Relaxed point defects in WIn34N36 (P3)

Each is one defect in a periodic cell, named by the atoms that it adds and removes. Nearby atoms may have rearranged, and its site needn't be the most stable one. Unless it was free, the lattice is the bulk crystal's, which may come from another functional.

One interstitial Cu atom (CuIn102N108W3), relaxed in r2SCAN with the lattice free:
214
Lattice="9.2232 5.3275 0.0021 -9.2205 5.3229 -0.0034 -12.2856 -0.007 34.2029" pbc="T T T"
In -6.158 3.589 0.045
W 9.187 5.317 0.004
In 0.041 3.58 0.064
In -3.088 8.848 0.063
Cu -2.297 1.729 0.413
N -9.211 5.296 1.928
N -3.051 5.321 1.921
N 3.092 5.339 1.915
N -3.064 1.775 2.12
N -6.132 7.097 2.145
N 0.012 7.092 2.143
N 0.031 3.546 2.181
N -6.141 3.555 2.157
N -3.064 8.868 2.174
In -4.085 3.522 2.783
In 2.1 3.491 2.798
In 5.161 5.346 2.797
In -7.111 5.375 2.796
In -0.958 5.371 2.8
In -4.151 7.106 2.797
In 1.993 7.123 2.788
In -0.998 8.791 2.801
In -1.018 1.788 2.86
N -4.072 3.56 4.937
N 5.126 5.33 4.948
N -0.994 1.758 4.99
N 2.074 3.576 4.965
N -7.178 5.313 4.962
N -1.028 5.309 4.965
N -4.061 7.082 4.963
N 2.088 7.089 4.956
N -1.007 8.896 4.965
In -6.13 3.546 5.65
In -6.13 7.097 5.633
In 0.019 7.097 5.632
In -3.063 1.775 5.661
In 0.027 3.558 5.668
In -9.2 5.307 5.703
In -3.055 5.32 5.69
In 3.092 5.331 5.692
In -3.058 8.873 5.653
N -3.058 1.773 7.82
N -6.128 3.547 7.816
N 0.019 3.548 7.83
N -3.058 5.319 7.847
N 3.094 5.326 7.849
N -6.131 7.097 7.806
N 0.018 7.098 7.805
N -3.058 8.875 7.819
N -9.205 5.32 7.855
In -1.01 1.777 8.533
In -4.085 3.544 8.534
In 2.069 3.544 8.528
In -7.146 5.324 8.524
In -1.002 5.327 8.526
In 5.145 5.325 8.536
In -4.086 7.102 8.521
In 2.062 7.105 8.524
In -1.01 8.865 8.526
N -1.01 1.776 10.697
N -4.083 3.546 10.697
N 2.066 3.548 10.694
N -7.153 5.323 10.69
N -1.006 5.325 10.692
N 5.142 5.326 10.699
N -4.083 7.1 10.689
N 2.065 7.102 10.691
N -1.008 8.871 10.692
In -3.058 1.773 11.395
In -6.133 3.547 11.39
In 0.017 3.55 11.389
In -9.205 5.32 11.38
In -3.057 5.325 11.384
In 3.09 5.326 11.386
In -6.13 7.097 11.39
In 0.017 7.099 11.391
In -3.057 8.872 11.389
N -3.059 1.773 13.561
N -6.133 3.547 13.557
N 0.016 3.549 13.558
N -9.206 5.321 13.55
N -3.058 5.324 13.553
N 3.09 5.325 13.555
N -6.131 7.098 13.557
N 0.017 7.099 13.559
N -3.057 8.873 13.557
In -7.157 1.772 14.248
In -10.231 3.548 14.246
In -4.083 3.55 14.248
In -13.306 5.321 14.245
In -7.158 5.323 14.246
In -1.009 5.324 14.248
In -10.229 7.096 14.245
In -4.082 7.098 14.248
In -7.156 8.874 14.246
N -7.158 1.773 16.418
N -10.232 3.547 16.416
N -4.084 3.549 16.419
N -13.305 5.321 16.416
N -7.157 5.323 16.417
N -1.009 5.325 16.419
N -10.231 7.097 16.416
N -4.083 7.099 16.418
N -7.156 8.873 16.417
In -9.208 1.772 17.105
In -12.281 3.546 17.104
In -6.133 3.548 17.106
In -15.355 5.321 17.102
In -9.207 5.322 17.104
In -3.059 5.324 17.106
In -12.28 7.097 17.103
In -6.133 7.098 17.106
In -9.206 8.873 17.104
N -9.209 1.772 19.279
N -12.282 3.546 19.277
N -6.134 3.548 19.279
N -15.356 5.321 19.275
N -9.208 5.322 19.277
N -3.06 5.324 19.278
N -12.281 7.097 19.277
N -6.133 7.098 19.28
N -9.207 8.873 19.277
In -7.159 1.773 19.962
In -10.233 3.549 19.962
In -4.085 3.55 19.963
In -13.307 5.322 19.96
In -7.159 5.323 19.962
In -1.012 5.325 19.964
In -10.231 7.097 19.961
In -4.083 7.099 19.963
In -7.158 8.875 19.962
N -7.159 1.772 22.138
N -10.233 3.55 22.138
N -4.085 3.552 22.139
N -13.308 5.321 22.137
N -7.161 5.323 22.139
N -1.014 5.325 22.14
N -10.231 7.097 22.137
N -4.083 7.098 22.14
N -7.158 8.876 22.138
In -9.209 1.772 22.813
In -12.283 3.547 22.816
In -6.135 3.548 22.817
In -15.356 5.322 22.822
In -9.209 5.323 22.823
In -3.061 5.324 22.827
In -12.282 7.097 22.81
In -6.134 7.099 22.812
In -9.209 8.874 22.816
N -9.21 1.772 24.989
N -12.283 3.547 24.995
N -6.135 3.548 24.995
N -15.357 5.322 25.005
N -9.209 5.324 25.006
N -3.062 5.325 25.011
N -12.282 7.097 24.986
N -6.135 7.099 24.989
N -9.21 8.874 24.994
In -7.166 1.778 25.673
In -10.234 3.542 25.671
In -4.088 3.542 25.674
In -13.301 5.326 25.67
In -7.153 5.325 25.67
In -1.007 5.329 25.676
In -10.239 7.103 25.671
In -4.092 7.105 25.674
In -7.162 8.868 25.669
N -7.171 1.782 27.856
N -10.234 3.536 27.853
N -4.088 3.534 27.858
N -13.294 5.329 27.853
N -7.147 5.327 27.851
N -1.003 5.333 27.861
N -10.245 7.108 27.854
N -4.1 7.109 27.859
N -7.165 8.863 27.851
In -12.282 3.549 28.525
In -6.136 3.549 28.534
In -15.357 5.32 28.485
In -9.208 5.325 28.486
In -3.067 5.324 28.49
In -6.143 7.101 28.546
In -9.211 8.875 28.532
In -9.209 1.774 28.553
In -12.282 7.096 28.556
N -15.355 5.317 30.638
N -9.204 5.328 30.64
N -12.277 3.546 30.714
N -6.134 3.547 30.723
N -3.075 5.325 30.651
N -9.215 8.879 30.722
N -9.209 1.773 30.776
N -12.279 7.095 30.778
N -6.149 7.102 30.764
In -13.305 1.766 31.343
In -16.381 3.572 31.377
In -10.22 3.577 31.369
In -19.489 5.319 31.358
In -13.33 5.314 31.378
In -7.181 5.317 31.379
In -16.362 7.074 31.372
In -10.213 7.081 31.383
In -13.302 8.886 31.381
N -13.006 1.649 33.523
N -16.494 4.022 33.505
N -10.346 4.071 33.482
N -13.676 4.937 33.486
N -19.878 5.003 33.491
N -7.5 4.988 33.508
N -15.862 6.935 33.481
N -9.698 6.976 33.492
N -13.436 9.354 33.513
W -15.342 5.311 34.186
W -9.194 5.34 34.184
